Relaxed structures from a DFT study of the reaction O-H* + SiMe3(NHSiMe3) → O-SiMe3* + SiMe3(NH2) (first ligand exchange) on amorphous SiO2 with 4.1 OH per nm²

They can include metastable forms and reference structures, such as a clean host or a free molecule. Learned potentials proposed many of the starting structures, and made any amorphous part.

A slab (C6H31NO60Si31), relaxed in r2SCAN+rVV10 with the first 34 atoms held:
129
Lattice="12.0481 0 0 -0.1842 12.0409 0 0 0 27.5" pbc="T T F"
H 6.495 8.504 6
H 1.397 2.37 6.221
H 5.891 4.253 6.189
H 11.44 11.547 6.235
O 0.269 11.591 6.618
O 0.771 2.226 6.933
O 8.161 3.645 7.092
H 10.633 4.226 7.212
Si 6.606 3.958 7.436
Si 6.571 8.685 7.449
Si 0.771 0.764 7.654
O 7.192 10.182 7.743
H 2.94 4.14 7.884
Si 9.444 3.98 8.027
O 5.941 2.668 8.148
O 7.549 7.546 8.092
O 5.076 8.57 8.086
O 2.237 0.405 8.21
O 6.488 5.182 8.481
O 9.145 0.083 8.704
O 11.695 0.874 8.784
O 9.067 5.368 8.81
O 3.884 10.753 8.875
O 9.703 2.679 8.951
Si 7.654 6.183 8.968
Si 7.948 10.878 9
Si 3.326 0.06 9.347
Si 10.2 1.178 9.301
Si 4.285 9.267 9.312
O 8.806 9.659 9.647
O 2.968 8.441 9.835
O 6.863 11.426 10.101
O 5.329 9.28 10.562
O 2.308 11.819 10.685
Si 3.02 4.299 9.329
O 3.027 5.895 9.455
O 4.471 1.163 9.659
Si 5.364 2.512 9.667
O 4.387 3.745 9.991
O 1.809 3.606 10.156
O 7.311 6.426 10.531
Si 2.851 7.02 10.569
O 6.527 2.604 10.808
O 10.34 1.091 10.902
Si 9.197 9.466 11.214
O 1.404 6.781 11.263
O 11.72 3.273 11.523
O 10.677 10.002 11.498
O 4.133 7.034 11.574
Si 1.285 3.319 11.664
O 8.999 7.953 11.713
Si 7.107 11.48 11.705
O 9.033 3.175 11.771
Si 10.447 2.363 11.908
Si 4.965 8.4 11.913
Si 7.609 2.419 12.004
Si 7.657 7.072 11.964
Si 2.005 0.292 12.137
O 7.969 0.847 12.056
O 8.17 10.345 12.106
O 1.95 1.928 12.216
O 0.322 11.811 12.357
O 6.406 7.978 12.507
O 1.651 4.581 12.648
Si 1.15 6.14 12.737
O 5.865 11.312 12.727
Si 11.425 10.593 12.803
O 3.982 9.26 12.859
O 7.952 6.003 13.131
O 11.69 6.194 13.329
O 0.253 9.351 13.342
O 2.756 11.626 13.264
O 10.724 1.841 13.4
O 7.121 2.741 13.516
H 3.887 4.84 13.457
O 1.954 7.19 13.698
H 5.564 4.595 13.924
O 10.357 11.238 13.867
Si 3.366 10.284 13.956
C 4.624 5.064 14.226
H 4.777 6.145 14.239
Si 1.165 8.471 14.358
H 7.983 10.274 14.441
Si 5.963 11.246 14.377
Si 10.337 0.704 14.48
Si 8.322 6.271 14.701
O 9.69 7.152 14.747
O 8.805 1.029 14.888
Si 7.4 1.849 14.873
Si 11.209 6.607 14.859
O 2.291 9.498 14.885
O 7.117 10.209 14.86
O 4.565 10.697 14.942
O 6.274 0.698 14.952
H 2.657 2.626 15.126
H 6.944 7.964 15.276
O 0.134 7.802 15.409
H 4.269 1.998 15.457
O 8.694 4.908 15.467
O 7.125 7.038 15.485
H 8.121 4.138 15.711
O 11.328 0.763 15.754
C 3.502 2.684 15.82
Si 4.081 4.455 15.898
O 11.333 5.345 15.858
H 10.475 4.897 15.951
H 1.804 5.404 16.015
O 7.327 2.831 16.137
H 11.386 1.578 16.256
H 6.51 3.436 16.422
H 6.066 5.385 16.559
C 2.717 5.51 16.604
H 2.988 6.569 16.619
H 3.156 2.316 16.788
N 5.55 4.566 16.894
H 2.46 5.214 17.624
H 8.061 5.088 18.644
Si 5.645 4.554 18.661
H 4.908 2.192 18.808
H 7.811 3.346 18.772
H 5.621 7.012 18.931
H 3.545 3.282 19.079
C 7.44 4.316 19.109
H 3.996 6.361 19.146
C 4.608 3.132 19.276
C 5.051 6.181 19.356
H 7.586 4.383 20.19
H 4.727 3.019 20.356
H 5.188 6.211 20.44

A slab (C6H31NO60Si31), relaxed in r2SCAN+rVV10 with the first 34 atoms held:
129
Lattice="12.0481 0 0 -0.1842 12.0409 0 0 0 27.5" pbc="T T F"
H 6.495 8.504 6
H 1.397 2.37 6.221
H 5.891 4.253 6.189
H 11.44 11.547 6.235
O 0.269 11.591 6.618
O 0.771 2.226 6.933
O 8.161 3.645 7.092
H 10.633 4.226 7.212
Si 6.606 3.958 7.436
Si 6.571 8.685 7.449
Si 0.771 0.764 7.654
O 7.192 10.182 7.743
H 2.94 4.14 7.884
Si 9.444 3.98 8.027
O 5.941 2.668 8.148
O 7.549 7.546 8.092
O 5.076 8.57 8.086
O 2.237 0.405 8.21
O 6.488 5.182 8.481
O 9.145 0.083 8.704
O 11.695 0.874 8.784
O 9.067 5.368 8.81
O 3.884 10.753 8.875
O 9.703 2.679 8.951
Si 7.654 6.183 8.968
Si 7.948 10.878 9
Si 3.326 0.06 9.347
Si 10.2 1.178 9.301
Si 4.285 9.267 9.312
O 8.806 9.659 9.647
O 2.968 8.441 9.835
O 6.863 11.426 10.101
O 5.329 9.28 10.562
O 2.308 11.819 10.685
Si 3.015 4.299 9.329
O 3.021 5.894 9.463
O 4.472 1.162 9.659
Si 5.363 2.513 9.667
O 4.381 3.744 9.99
O 1.799 3.602 10.147
O 7.304 6.438 10.525
Si 2.849 7.022 10.575
O 6.524 2.614 10.81
O 10.338 1.091 10.902
Si 9.194 9.471 11.215
O 1.4 6.796 11.268
O 11.717 3.271 11.532
O 10.676 10.005 11.492
O 4.13 7.034 11.585
Si 1.283 3.322 11.659
O 8.998 7.958 11.717
Si 7.103 11.486 11.706
O 9.032 3.177 11.771
Si 10.443 2.361 11.912
Si 4.965 8.402 11.916
Si 7.605 2.428 12.006
Si 7.658 7.074 11.959
Si 2.004 0.297 12.134
O 7.961 0.855 12.053
O 8.169 10.351 12.106
O 1.949 1.932 12.209
O 0.319 11.817 12.35
O 6.404 7.972 12.515
O 1.653 4.589 12.633
Si 1.148 6.142 12.738
O 5.861 11.319 12.728
Si 11.43 10.594 12.793
O 3.981 9.266 12.858
O 7.957 5.978 13.097
O 11.686 6.196 13.327
O 0.264 9.352 13.322
O 2.751 11.63 13.263
O 10.712 1.833 13.404
O 7.122 2.752 13.52
O 1.949 7.187 13.707
O 10.366 11.23 13.865
Si 3.361 10.288 13.955
H 4.634 4.363 14.136
H 3.065 3.59 14.331
Si 1.161 8.476 14.354
H 7.972 10.291 14.447
Si 5.951 11.263 14.38
Si 10.318 0.691 14.477
H 4.531 2.671 14.646
Si 8.343 6.176 14.671
C 4.07 3.656 14.75
O 9.675 7.108 14.754
O 8.777 0.995 14.862
Si 7.389 1.845 14.867
Si 11.211 6.606 14.859
O 2.285 9.502 14.883
O 7.109 10.24 14.873
O 4.556 10.702 14.944
O 6.236 0.722 14.95
H 6.852 7.751 15.273
O 8.781 4.791 15.358
O 0.113 7.823 15.399
O 7.104 6.844 15.487
H 8.187 4.064 15.679
O 11.286 0.758 15.771
H 10.558 4.848 15.921
O 11.384 5.357 15.869
H 3.382 6.539 16.043
O 7.368 2.808 16.15
H 11.251 1.536 16.33
H 1.934 5.583 16.37
H 6.563 3.389 16.499
Si 3.97 4.187 16.53
H 5.991 5.3 16.604
C 2.969 5.752 16.68
H 2.261 2.534 17.108
N 5.626 4.479 17.097
H 3.857 1.914 17.521
C 3.227 2.807 17.541
H 2.947 6.128 17.704
H 8.566 4.687 18.239
H 7.852 6.298 18.248
H 3.052 3.081 18.584
Si 6.151 4.576 18.787
C 7.854 5.332 18.758
H 6.813 2.193 18.854
H 4.937 6.654 19.404
C 6.218 2.851 19.49
H 5.229 2.405 19.606
H 3.986 5.231 19.837
H 8.227 5.491 19.773
C 4.999 5.639 19.803
H 6.685 2.872 20.478
H 5.359 5.709 20.832

A slab (C6H31NO60Si31), relaxed in r2SCAN+rVV10 with the first 34 atoms held:
129
Lattice="12.0481 0 0 -0.1842 12.0409 0 0 0 27.5" pbc="T T F"
H 6.495 8.504 6
H 1.397 2.37 6.221
H 5.891 4.253 6.189
H 11.44 11.547 6.235
O 0.269 11.591 6.618
O 0.771 2.226 6.933
O 8.161 3.645 7.092
H 10.633 4.226 7.212
Si 6.606 3.958 7.436
Si 6.571 8.685 7.449
Si 0.771 0.764 7.654
O 7.192 10.182 7.743
H 2.94 4.14 7.884
Si 9.444 3.98 8.027
O 5.941 2.668 8.148
O 7.549 7.546 8.092
O 5.076 8.57 8.086
O 2.237 0.405 8.21
O 6.488 5.182 8.481
O 9.145 0.083 8.704
O 11.695 0.874 8.784
O 9.067 5.368 8.81
O 3.884 10.753 8.875
O 9.703 2.679 8.951
Si 7.654 6.183 8.968
Si 7.948 10.878 9
Si 3.326 0.06 9.347
Si 10.2 1.178 9.301
Si 4.285 9.267 9.312
O 8.806 9.659 9.647
O 2.968 8.441 9.835
O 6.863 11.426 10.101
O 5.329 9.28 10.562
O 2.308 11.819 10.685
Si 3.015 4.299 9.329
O 3.019 5.894 9.464
O 4.472 1.162 9.659
Si 5.363 2.514 9.668
O 4.381 3.744 9.99
O 1.799 3.602 10.146
O 7.304 6.441 10.524
Si 2.848 7.023 10.575
O 6.524 2.615 10.811
O 10.341 1.094 10.902
Si 9.192 9.471 11.215
O 1.401 6.8 11.271
O 11.717 3.276 11.532
O 10.672 10.01 11.488
O 4.131 7.033 11.584
Si 1.283 3.324 11.659
O 8.998 7.959 11.72
Si 7.102 11.487 11.705
O 9.032 3.177 11.778
Si 10.445 2.364 11.913
Si 4.965 8.4 11.915
O 7.965 0.853 12.044
Si 7.605 2.426 12.008
Si 7.659 7.072 11.96
Si 2.003 0.299 12.133
O 8.165 10.348 12.108
O 1.949 1.933 12.208
O 0.317 11.821 12.348
O 6.404 7.969 12.518
O 1.657 4.59 12.631
Si 1.148 6.141 12.739
O 5.859 11.323 12.728
Si 11.43 10.595 12.788
O 3.981 9.264 12.858
O 7.963 5.971 13.09
O 11.686 6.198 13.327
O 0.27 9.354 13.309
O 2.748 11.63 13.263
O 10.723 1.835 13.404
O 7.118 2.737 13.522
O 1.949 7.185 13.711
O 10.371 11.224 13.871
Si 3.359 10.287 13.952
H 4.547 4.266 14.132
Si 1.16 8.476 14.347
H 3.004 3.454 14.375
H 7.945 10.252 14.382
Si 5.949 11.258 14.38
Si 10.321 0.699 14.471
H 4.501 2.579 14.667
Si 8.357 6.135 14.666
O 8.77 0.959 14.838
C 4.017 3.552 14.769
O 9.675 7.09 14.76
Si 7.393 1.828 14.867
Si 11.216 6.604 14.862
O 2.279 9.506 14.882
O 7.11 10.235 14.863
O 4.552 10.698 14.944
O 6.232 0.713 14.962
O 8.82 4.744 15.316
H 6.827 7.666 15.273
O 0.103 7.84 15.393
O 7.114 6.774 15.5
O 11.288 0.928 15.748
H 8.228 4.032 15.671
H 10.673 4.776 15.907
O 11.436 5.373 15.88
H 3.332 6.45 16.063
O 7.383 2.788 16.152
H 11.31 0.264 16.438
H 1.89 5.475 16.366
H 6.566 3.352 16.494
Si 3.936 4.101 16.545
H 5.947 5.242 16.593
C 2.918 5.655 16.69
N 5.594 4.421 17.092
H 2.226 2.477 17.182
H 3.829 1.823 17.522
C 3.215 2.725 17.576
H 2.878 6.024 17.717
H 8.532 4.703 18.198
H 7.783 6.299 18.255
H 3.09 2.994 18.626
C 7.814 5.321 18.742
H 6.868 2.167 18.84
Si 6.129 4.525 18.778
H 4.867 6.57 19.41
C 6.242 2.799 19.473
H 5.267 2.321 19.57
H 3.957 5.123 19.85
H 8.198 5.463 19.755
C 4.959 5.556 19.807
H 6.695 2.829 20.467
H 5.326 5.634 20.834

A slab (C6H31NO60Si31), relaxed in r2SCAN+rVV10 with the first 34 atoms held:
129
Lattice="12.0481 0 0 -0.1842 12.0409 0 0 0 27.5" pbc="T T F"
H 6.495 8.504 6
H 1.397 2.37 6.221
H 5.891 4.253 6.189
H 11.44 11.547 6.236
O 0.269 11.59 6.618
O 0.771 2.226 6.933
O 8.161 3.645 7.092
H 10.634 4.226 7.212
Si 6.606 3.958 7.436
Si 6.571 8.685 7.449
Si 0.771 0.764 7.654
O 7.192 10.182 7.744
H 2.94 4.14 7.884
Si 9.444 3.98 8.027
O 5.941 2.668 8.148
O 7.549 7.546 8.092
O 5.076 8.57 8.086
O 2.237 0.405 8.21
O 6.488 5.182 8.481
O 9.145 0.083 8.704
O 11.695 0.874 8.784
O 9.067 5.368 8.81
O 3.884 10.753 8.875
O 9.703 2.679 8.951
Si 7.654 6.183 8.968
Si 7.948 10.878 9
Si 3.326 0.06 9.346
Si 10.2 1.178 9.301
Si 4.285 9.267 9.312
O 8.806 9.659 9.647
O 2.968 8.441 9.835
O 6.863 11.426 10.101
O 5.329 9.28 10.562
O 2.308 11.819 10.685
Si 3.021 4.297 9.326
O 3.032 5.894 9.448
O 4.473 1.162 9.659
Si 5.367 2.512 9.669
O 4.384 3.742 9.991
O 1.802 3.601 10.14
O 7.318 6.422 10.534
Si 2.855 7.016 10.564
O 6.53 2.614 10.809
O 10.351 1.102 10.904
Si 9.192 9.47 11.215
O 1.405 6.771 11.252
O 11.724 3.291 11.537
O 10.675 10.001 11.507
O 4.134 7.027 11.575
Si 1.293 3.316 11.652
O 8.999 7.958 11.713
Si 7.103 11.491 11.705
O 9.036 3.182 11.783
Si 10.451 2.375 11.912
Si 4.962 8.398 11.911
O 7.966 0.858 12.049
Si 7.605 2.432 12.015
Si 7.656 7.077 11.966
Si 2.004 0.28 12.139
O 8.172 10.357 12.105
O 1.934 1.914 12.193
O 0.329 11.781 12.382
O 6.406 7.99 12.495
O 1.701 4.571 12.63
Si 1.177 6.121 12.726
O 5.857 11.323 12.721
Si 11.414 10.577 12.821
O 3.972 9.257 12.85
O 7.95 6.034 13.154
O 11.726 6.135 13.341
O 2.759 11.622 13.266
O 10.738 1.847 13.406
O 0.2 9.32 13.395
O 7.113 2.76 13.52
O 1.968 7.192 13.675
O 10.347 11.237 13.883
Si 3.366 10.275 13.954
Si 1.166 8.444 14.367
H 7.982 10.332 14.392
Si 5.951 11.268 14.373
Si 10.304 0.719 14.467
H 2.341 2.898 14.521
Si 8.284 6.402 14.717
O 9.735 7.149 14.743
O 8.768 1.014 14.849
O 7.132 10.246 14.841
Si 7.366 1.87 14.884
Si 11.227 6.548 14.86
O 2.276 9.497 14.879
O 4.566 10.682 14.938
O 6.243 0.714 14.952
H 3.934 2.608 15.218
H 7.027 8.236 15.155
C 2.86 2.56 15.417
O 7.145 7.307 15.397
O 0.175 7.724 15.432
H 2.607 1.509 15.579
O 8.432 5.025 15.572
H 2.427 5.769 15.696
O 11.281 0.916 15.758
H 9.358 4.864 15.84
O 11.143 5.267 15.825
H 7.543 3.693 16.094
O 7.205 2.779 16.186
H 11.856 4.67 16.231
H 11.391 0.165 16.344
H 0.307 2.674 16.557
C 2.847 5.39 16.629
H 3.931 5.52 16.572
Si 2.416 3.597 16.897
N 0.658 3.468 17.095
H 2.479 6.023 17.44
H 9.726 2.843 17.579
H 9.687 4.558 18.007
H 4.443 3.057 18.153
C 10.027 3.574 18.334
C 3.375 2.952 18.367
H 3.182 1.891 18.54
Si 11.867 3.546 18.646
H 0.14 5.988 18.861
H 11.98 1.129 19.2
H 9.48 3.33 19.248
H 3.171 3.491 19.294
C 0.356 5.121 19.489
C 0.197 2.058 19.714
H 1.423 5.133 19.723
H 1.249 1.994 19.994
H 11.862 5.25 20.429
H 11.655 2.096 20.633

A slab (C3H20O60Si30), relaxed in r2SCAN+rVV10 with the first 34 atoms held:
113
Lattice="12.0481 0 0 -0.1842 12.0409 0 0 0 27.5" pbc="T T F"
H 6.495 8.504 6
H 1.397 2.37 6.221
H 5.891 4.253 6.189
H 11.44 11.547 6.235
O 0.269 11.591 6.618
O 0.771 2.226 6.933
O 8.161 3.645 7.092
H 10.633 4.226 7.212
Si 6.606 3.958 7.436
Si 6.571 8.685 7.449
Si 0.771 0.764 7.654
O 7.192 10.182 7.743
H 2.94 4.14 7.884
Si 9.444 3.98 8.027
O 5.941 2.668 8.148
O 7.549 7.546 8.092
O 5.076 8.57 8.086
O 2.237 0.405 8.21
O 6.488 5.182 8.481
O 9.145 0.083 8.704
O 11.695 0.874 8.784
O 9.067 5.368 8.81
O 3.884 10.753 8.875
O 9.703 2.679 8.951
Si 7.654 6.183 8.968
Si 7.948 10.878 9
Si 3.326 0.06 9.347
Si 10.2 1.178 9.301
Si 4.285 9.267 9.312
O 8.806 9.659 9.647
O 2.968 8.441 9.835
O 6.863 11.426 10.101
O 5.329 9.28 10.562
O 2.308 11.819 10.685
Si 3.014 4.294 9.332
O 3 5.889 9.471
O 4.47 1.165 9.662
Si 5.368 2.515 9.672
O 4.386 3.748 9.987
O 1.807 3.587 10.157
O 7.319 6.417 10.536
Si 2.847 7.024 10.579
O 6.529 2.623 10.816
O 10.358 1.093 10.901
Si 9.203 9.467 11.21
O 1.406 6.797 11.298
O 10.698 9.977 11.474
O 11.733 3.275 11.568
O 4.132 7.033 11.582
Si 1.301 3.312 11.673
O 9.003 7.955 11.71
Si 7.116 11.489 11.705
O 9.05 3.178 11.775
Si 10.456 2.354 11.921
Si 4.962 8.405 11.912
O 7.975 0.86 12.031
Si 7.617 2.432 12.012
Si 7.655 7.083 11.964
Si 2.012 0.283 12.14
O 8.188 10.359 12.098
O 1.952 1.916 12.224
O 0.337 11.782 12.37
O 6.409 8.002 12.487
O 1.699 4.576 12.645
O 5.876 11.326 12.732
Si 1.186 6.124 12.763
O 3.97 9.266 12.848
Si 11.435 10.558 12.787
O 7.936 6.055 13.172
O 0.257 9.307 13.331
O 2.769 11.636 13.273
O 10.725 1.807 13.408
O 11.727 6.132 13.384
O 7.157 2.751 13.53
O 1.975 7.171 13.737
O 10.353 11.186 13.837
Si 3.38 10.288 13.955
Si 1.185 8.466 14.365
Si 5.967 11.284 14.384
Si 10.327 0.65 14.469
H 8.033 10.428 14.542
Si 8.234 6.485 14.726
O 9.699 7.217 14.739
O 8.776 0.916 14.823
Si 7.424 1.844 14.882
H 0.492 3.322 14.903
Si 11.191 6.644 14.853
O 2.29 9.515 14.884
O 7.14 10.26 14.865
O 4.581 10.689 14.938
O 6.254 0.732 14.962
H 1.901 2.312 15.127
H 7.035 8.369 15.132
O 7.106 7.428 15.356
O 0.15 7.797 15.424
O 8.352 5.141 15.637
C 1.12 2.854 15.667
O 11.272 0.736 15.75
O 11.09 5.396 15.9
H 11.84 4.811 16.038
H 9.255 4.996 15.967
H 7.573 3.708 16.055
O 7.376 2.759 16.186
H 1.632 3.63 16.246
Si 0.133 1.689 16.75
H 1.918 0.009 17.029
H 10.249 3.145 17.297
C 1.263 0.57 17.701
C 11.014 2.612 17.866
H 0.51 11.89 18.291
H 1.899 1.135 18.385
H 10.489 1.915 18.522
H 11.533 3.336 18.498

A slab (C3H20O60Si30), relaxed in r2SCAN+rVV10 with the first 34 atoms held:
113
Lattice="12.0481 0 0 -0.1842 12.0409 0 0 0 27.5" pbc="T T F"
H 6.495 8.504 6
H 1.397 2.37 6.221
H 5.891 4.253 6.189
H 11.44 11.547 6.235
O 0.269 11.591 6.618
O 0.771 2.226 6.933
O 8.161 3.645 7.092
H 10.633 4.226 7.212
Si 6.606 3.958 7.436
Si 6.571 8.685 7.449
Si 0.771 0.764 7.654
O 7.192 10.182 7.743
H 2.94 4.14 7.884
Si 9.444 3.98 8.027
O 5.941 2.668 8.148
O 7.549 7.546 8.092
O 5.076 8.57 8.086
O 2.237 0.405 8.21
O 6.488 5.182 8.481
O 9.145 0.083 8.704
O 11.695 0.874 8.784
O 9.067 5.368 8.81
O 3.884 10.753 8.875
O 9.703 2.679 8.951
Si 7.654 6.183 8.968
Si 7.948 10.878 9
Si 3.326 0.06 9.347
Si 10.2 1.178 9.301
Si 4.285 9.267 9.312
O 8.806 9.659 9.647
O 2.968 8.441 9.835
O 6.863 11.426 10.101
O 5.329 9.28 10.562
O 2.308 11.819 10.685
Si 3.014 4.294 9.331
O 3 5.889 9.47
O 4.47 1.166 9.661
Si 5.368 2.515 9.671
O 4.385 3.748 9.987
O 1.807 3.585 10.154
O 7.32 6.417 10.536
Si 2.846 7.023 10.578
O 6.529 2.623 10.815
O 10.358 1.094 10.901
Si 9.201 9.468 11.211
O 1.405 6.797 11.293
O 10.694 9.98 11.481
O 11.732 3.277 11.564
O 4.131 7.032 11.581
Si 1.301 3.311 11.669
O 9.002 7.956 11.711
Si 7.114 11.489 11.705
O 9.048 3.179 11.773
Si 10.455 2.357 11.919
Si 4.961 8.404 11.911
O 7.972 0.86 12.033
Si 7.616 2.433 12.012
Si 7.655 7.083 11.965
Si 2.011 0.281 12.14
O 8.185 10.359 12.099
O 1.95 1.915 12.221
O 0.337 11.779 12.373
O 6.407 8 12.488
O 1.702 4.576 12.64
O 5.873 11.325 12.73
Si 1.186 6.123 12.758
O 3.968 9.265 12.847
Si 11.43 10.561 12.795
O 7.938 6.055 13.174
O 0.245 9.307 13.344
O 2.767 11.635 13.274
O 10.725 1.813 13.407
O 11.727 6.128 13.381
O 7.153 2.755 13.529
O 1.973 7.173 13.732
O 10.351 11.197 13.844
Si 3.378 10.286 13.955
Si 1.182 8.463 14.368
Si 5.964 11.283 14.382
Si 10.323 0.662 14.473
H 8.031 10.428 14.536
Si 8.237 6.478 14.729
O 9.704 7.203 14.746
O 8.772 0.929 14.824
Si 7.415 1.848 14.881
H 0.524 3.296 14.884
Si 11.196 6.63 14.855
O 2.288 9.513 14.884
O 7.139 10.261 14.862
O 4.579 10.687 14.938
O 6.248 0.733 14.956
H 1.939 2.281 15.032
H 7.037 8.363 15.132
O 7.111 7.423 15.361
O 0.154 7.783 15.428
C 1.182 2.814 15.613
O 8.35 5.133 15.639
O 11.259 0.761 15.759
O 11.098 5.373 15.892
H 11.85 4.79 16.03
H 9.253 4.976 15.959
H 7.56 3.707 16.061
O 7.35 2.761 16.187
H 1.717 3.581 16.184
Si 0.234 1.636 16.717
H 1.786 11.928 16.789
C 1.389 0.437 17.532
H 10.471 3.16 17.47
C 11.242 2.556 17.956
H 0.655 11.749 18.132
H 2.094 0.949 18.19
H 10.727 1.853 18.614
H 11.842 3.218 18.585

A slab (C3H20O60Si30), relaxed in r2SCAN+rVV10 with the first 34 atoms held:
113
Lattice="12.0481 0 0 -0.1842 12.0409 0 0 0 27.5" pbc="T T F"
H 6.495 8.504 6
H 1.397 2.37 6.221
H 5.891 4.253 6.189
H 11.44 11.547 6.235
O 0.269 11.591 6.618
O 0.771 2.226 6.933
O 8.161 3.645 7.092
H 10.633 4.226 7.212
Si 6.606 3.958 7.436
Si 6.571 8.685 7.449
Si 0.771 0.764 7.654
O 7.192 10.182 7.743
H 2.94 4.14 7.884
Si 9.444 3.98 8.027
O 5.941 2.668 8.148
O 7.549 7.546 8.092
O 5.076 8.57 8.086
O 2.237 0.405 8.21
O 6.488 5.182 8.481
O 9.145 0.083 8.704
O 11.695 0.874 8.784
O 9.067 5.368 8.81
O 3.884 10.753 8.875
O 9.703 2.679 8.951
Si 7.654 6.183 8.968
Si 7.948 10.878 9
Si 3.326 0.06 9.347
Si 10.2 1.178 9.301
Si 4.285 9.267 9.312
O 8.806 9.659 9.647
O 2.968 8.441 9.835
O 6.863 11.426 10.101
O 5.329 9.28 10.562
O 2.308 11.819 10.685
Si 3.016 4.294 9.329
O 3.016 5.891 9.452
O 4.471 1.165 9.661
Si 5.366 2.516 9.668
O 4.384 3.747 9.988
O 1.808 3.596 10.158
O 7.324 6.418 10.538
Si 2.855 7.017 10.566
O 6.533 2.633 10.802
O 10.351 1.094 10.903
Si 9.198 9.475 11.215
O 1.41 6.777 11.269
O 10.685 9.991 11.502
O 11.73 3.274 11.551
O 4.136 7.026 11.574
Si 1.297 3.306 11.67
O 9.001 7.962 11.716
Si 7.107 11.494 11.704
O 9.045 3.181 11.787
Si 10.454 2.359 11.92
Si 4.961 8.399 11.908
O 7.96 0.868 12.024
Si 7.606 2.44 12.006
Si 7.656 7.084 11.966
Si 2.012 0.277 12.143
O 8.182 10.366 12.104
O 1.948 1.911 12.22
O 0.338 11.775 12.375
O 6.407 7.998 12.489
O 1.689 4.566 12.652
Si 1.18 6.117 12.736
O 5.866 11.324 12.728
O 3.965 9.253 12.846
Si 11.425 10.57 12.817
O 7.942 6.058 13.176
O 11.713 6.135 13.336
O 2.766 11.618 13.271
O 10.736 1.824 13.409
O 0.221 9.308 13.376
O 7.111 2.765 13.512
O 1.963 7.169 13.708
O 10.367 11.22 13.88
Si 3.372 10.27 13.956
Si 1.172 8.445 14.371
Si 5.95 11.284 14.38
Si 10.295 0.696 14.478
H 8.014 10.428 14.478
Si 8.235 6.475 14.734
O 8.724 0.932 14.76
Si 11.197 6.591 14.828
O 9.71 7.184 14.767
Si 7.374 1.853 14.859
O 2.286 9.489 14.883
O 7.141 10.278 14.862
O 4.576 10.668 14.938
O 6.21 0.737 14.953
H 7.039 8.366 15.13
O 7.117 7.429 15.365
O 0.158 7.732 15.424
O 8.331 5.128 15.644
O 11.16 0.892 15.806
H 11.8 4.619 15.789
O 11.113 5.288 15.812
H 9.239 4.933 15.927
H 7.54 3.703 16.055
O 7.337 2.754 16.174
H 11.446 10.009 16.78
H 0.906 10.91 16.982
H 8.733 11.333 17.293
Si 11.17 0.321 17.375
C -0.101 10.771 17.383
H 8.825 0.966 17.843
C 9.412 0.047 17.911
H 0.984 1.793 18.077
H 11.468 2.586 18.315
C 11.999 1.635 18.395
H -0.002 10.37 18.394
H 9.187 11.739 18.946
H 12.018 1.358 19.451

A slab (C3H20O60Si30), relaxed in r2SCAN+rVV10 with the first 34 atoms held:
113
Lattice="12.0481 0 0 -0.1842 12.0409 0 0 0 27.5" pbc="T T F"
H 6.495 8.504 6
H 1.397 2.37 6.221
H 5.891 4.253 6.189
H 11.44 11.547 6.236
O 0.269 11.59 6.618
O 0.771 2.226 6.933
O 8.161 3.645 7.092
H 10.634 4.226 7.212
Si 6.606 3.958 7.436
Si 6.571 8.685 7.449
Si 0.771 0.764 7.654
O 7.192 10.182 7.744
H 2.94 4.14 7.884
Si 9.444 3.98 8.027
O 5.941 2.668 8.148
O 7.549 7.546 8.092
O 5.076 8.57 8.086
O 2.237 0.405 8.21
O 6.488 5.182 8.481
O 9.145 0.083 8.704
O 11.695 0.874 8.784
O 9.067 5.368 8.81
O 3.884 10.753 8.875
O 9.703 2.679 8.951
Si 7.654 6.183 8.968
Si 7.948 10.878 9
Si 3.326 0.06 9.346
Si 10.2 1.178 9.301
Si 4.285 9.267 9.312
O 8.806 9.659 9.647
O 2.968 8.441 9.835
O 6.863 11.426 10.101
O 5.329 9.28 10.562
O 2.308 11.819 10.685
Si 3.014 4.294 9.331
O 3.001 5.889 9.47
O 4.471 1.165 9.661
Si 5.368 2.515 9.672
O 4.385 3.748 9.988
O 1.806 3.587 10.155
O 7.32 6.418 10.536
Si 2.848 7.023 10.578
O 6.529 2.625 10.816
O 10.358 1.094 10.901
Si 9.202 9.468 11.211
O 1.407 6.796 11.295
O 10.696 9.978 11.477
O 11.732 3.276 11.567
O 4.133 7.032 11.581
Si 1.301 3.311 11.671
O 9.003 7.956 11.711
Si 7.114 11.489 11.705
O 9.049 3.178 11.775
Si 10.455 2.355 11.92
Si 4.962 8.404 11.912
O 7.973 0.861 12.03
Si 7.616 2.433 12.012
Si 7.655 7.083 11.965
Si 2.011 0.282 12.14
O 8.187 10.36 12.098
O 1.951 1.916 12.222
O 0.337 11.78 12.371
O 6.408 8.001 12.488
O 1.702 4.575 12.643
O 5.875 11.327 12.732
Si 1.187 6.123 12.76
O 3.968 9.265 12.847
Si 11.434 10.558 12.791
O 7.937 6.054 13.173
O 0.252 9.304 13.335
O 2.768 11.635 13.273
O 10.725 1.809 13.408
O 11.727 6.13 13.379
O 7.154 2.753 13.53
O 1.975 7.17 13.734
O 10.356 11.19 13.843
Si 3.378 10.286 13.955
Si 1.183 8.463 14.365
Si 5.964 11.285 14.385
Si 10.323 0.655 14.471
H 8.033 10.439 14.562
Si 8.236 6.479 14.727
O 9.702 7.207 14.743
O 8.769 0.914 14.816
Si 7.419 1.844 14.88
H 0.511 3.288 14.897
Si 11.194 6.634 14.852
O 2.288 9.513 14.884
O 7.136 10.262 14.869
O 4.578 10.689 14.938
O 6.247 0.735 14.96
H 1.936 2.292 15.078
H 7.035 8.361 15.132
O 7.109 7.421 15.361
O 0.152 7.788 15.424
C 1.161 2.818 15.641
O 8.352 5.134 15.637
O 11.255 0.752 15.759
O 11.096 5.379 15.892
H 11.847 4.793 16.025
H 9.256 4.979 15.957
H 7.573 3.704 16.058
O 7.374 2.756 16.187
H 1.673 3.596 16.218
Si 0.203 1.64 16.734
H 1.727 11.91 16.841
H 10.403 3.138 17.444
C 1.35 0.452 17.574
C 11.179 2.556 17.947
H 2.074 0.972 18.206
H 0.613 11.792 18.204
H 10.668 1.852 18.608
H 11.757 3.238 18.575
